Relaxed point defects in Ta2BeB3 (Fmmm)

Each is one defect in a periodic cell, named by the atoms that it adds and removes. Nearby atoms may have rearranged, and its site needn't be the most stable one. Unless it was free, the lattice is the bulk crystal's, which may come from another functional.

One interstitial H atom (B12Be4HTa8), relaxed in r2SCAN with the lattice free:
25
Lattice="-6.3743 0 0 0 -0.0046 -6.5299 0 -5.5058 9.7909" pbc="T T T"
B -3.17 -1.79 -3.302
B -4.709 -0.886 -3.318
B -1.63 -0.886 -3.318
H -6.357 -1.852 -1.85
Ta -3.17 -0.004 -1.661
Be -3.17 -1.831 -0.019
B -4.802 -0.894 -0.014
B -1.537 -0.894 -0.014
B -6.357 -1.774 0.088
Ta -4.758 -2.757 1.617
Ta -1.581 -2.757 1.617
B -4.798 -4.614 3.235
B -1.541 -4.614 3.235
B -6.357 -3.736 3.213
Be -3.17 -3.68 3.234
Be -6.357 -1.827 3.206
Ta -6.357 -5.487 4.879
Ta -3.17 -5.504 4.874
Ta -4.732 -2.765 4.87
Ta -1.608 -2.765 4.87
B -4.723 -4.603 6.506
B -1.616 -4.603 6.506
Be -6.357 -3.659 6.506
B -3.17 -3.715 6.514
Ta -6.357 -5.476 8.133
